Relaxed structures: GaN/In0.25Ga0.75N on GaN(10−10)

Each layer is strained to the substrate's lattice, and an alloy is one quasirandom cell.

A superlattice of the two layers (Ga56In8N64), relaxed in r2SCAN:
128
Lattice="10.362 0 0 0 6.364 0 0 0 22.5915" pbc="T T T"
N 0.623 1.578 0.905
Ga 3.87 1.578 0.913
N 5.834 1.611 0.888
Ga 9.043 1.587 0.872
N 0.665 4.788 0.919
Ga 3.827 4.795 0.948
Ga 9.09 4.78 0.895
N 5.762 4.776 1.072
Ga 1.282 0.012 1.846
N 8.407 0.001 1.811
Ga 1.278 3.173 1.821
N 3.225 3.171 1.834
N 8.414 3.186 1.803
N 3.227 0.02 1.874
Ga 6.453 0.026 1.867
Ga 6.457 3.175 1.875
N 0.637 0.003 3.675
Ga 3.875 0.007 3.697
N 5.827 0.017 3.701
Ga 9.05 0.003 3.663
N 0.643 3.182 3.663
Ga 3.869 3.18 3.677
N 5.822 3.172 3.702
Ga 9.055 3.183 3.658
Ga 1.279 1.592 4.594
N 3.23 1.596 4.608
Ga 6.468 1.596 4.62
N 8.42 1.594 4.593
Ga 1.281 4.775 4.589
N 3.234 4.773 4.599
Ga 6.463 4.774 4.599
N 8.417 4.773 4.588
N 0.645 1.588 6.431
Ga 3.874 1.591 6.442
N 5.827 1.594 6.445
Ga 9.058 1.592 6.44
N 0.645 4.777 6.427
Ga 3.874 4.775 6.438
N 5.828 4.772 6.434
Ga 9.056 4.774 6.436
Ga 6.469 0.001 7.345
Ga 1.284 3.183 7.338
Ga 1.281 0 7.361
N 3.233 0 7.363
N 8.424 0 7.371
N 3.236 3.184 7.352
Ga 6.467 3.183 7.359
N 8.418 3.183 7.366
N 0.65 0 9.208
Ga 3.874 0 9.204
N 5.826 0.001 9.163
Ga 9.061 0 9.223
N 0.642 3.18 9.16
Ga 3.88 3.182 9.186
N 5.832 3.179 9.195
Ga 9.058 3.18 9.212
Ga 1.286 1.612 10.106
N 3.238 1.603 10.117
Ga 6.467 1.575 10.102
Ga 1.285 4.75 10.102
N 3.234 4.76 10.112
Ga 6.47 4.786 10.085
N 8.419 1.593 10.157
N 8.419 4.769 10.153
N 5.819 1.493 11.915
N 0.625 1.703 11.915
N 0.626 4.657 11.911
Ga 3.884 4.763 11.946
N 5.812 4.866 11.878
Ga 3.885 1.598 11.954
Ga 9.068 1.607 12.005
Ga 9.07 4.748 12
N 3.323 6.361 12.819
Ga 6.517 6.341 12.889
Ga 1.296 3.182 12.952
N 3.266 3.181 12.974
In 6.452 3.195 12.959
N 8.562 3.179 13.025
In 1.234 6.361 12.956
N 8.491 6.358 12.977
N 5.996 6.258 14.748
In 3.89 6.344 14.837
N 0.715 3.186 14.851
Ga 3.791 3.196 14.899
Ga 9.143 3.187 14.884
N 5.705 3.289 14.904
Ga 9.062 6.343 14.89
N 0.638 6.352 14.975
In 6.496 1.608 15.849
Ga 6.5 4.752 15.831
Ga 1.26 1.591 15.865
N 8.603 1.599 15.865
N 3.199 1.659 15.914
N 3.173 4.701 15.93
N 8.449 4.747 15.859
Ga 1.259 4.767 15.876
N 0.656 1.497 17.697
N 5.832 4.692 17.659
Ga 3.887 4.762 17.724
Ga 9.058 4.783 17.734
N 0.609 4.869 17.686
Ga 3.842 1.6 17.751
Ga 9.106 1.572 17.752
N 5.758 1.675 17.794
N 3.318 3.197 18.644
Ga 6.507 3.18 18.693
N 8.484 3.176 18.722
Ga 1.298 6.356 18.708
N 3.263 6.351 18.743
N 8.556 6.362 18.75
In 1.234 3.195 18.769
In 6.443 6.355 18.794
N 0.708 0.003 20.602
Ga 9.137 0.008 20.613
N 5.995 3.107 20.554
Ga 9.051 3.168 20.642
Ga 3.783 0.013 20.67
N 5.699 0.103 20.746
In 3.887 3.167 20.651
N 0.628 3.173 20.793
Ga 6.496 1.594 21.627
N 8.446 1.564 21.59
N 8.599 4.793 21.599
N 3.164 1.505 21.708
Ga 1.249 1.562 21.657
Ga 1.25 4.796 21.653
In 6.493 4.79 21.695
N 3.191 4.859 21.702
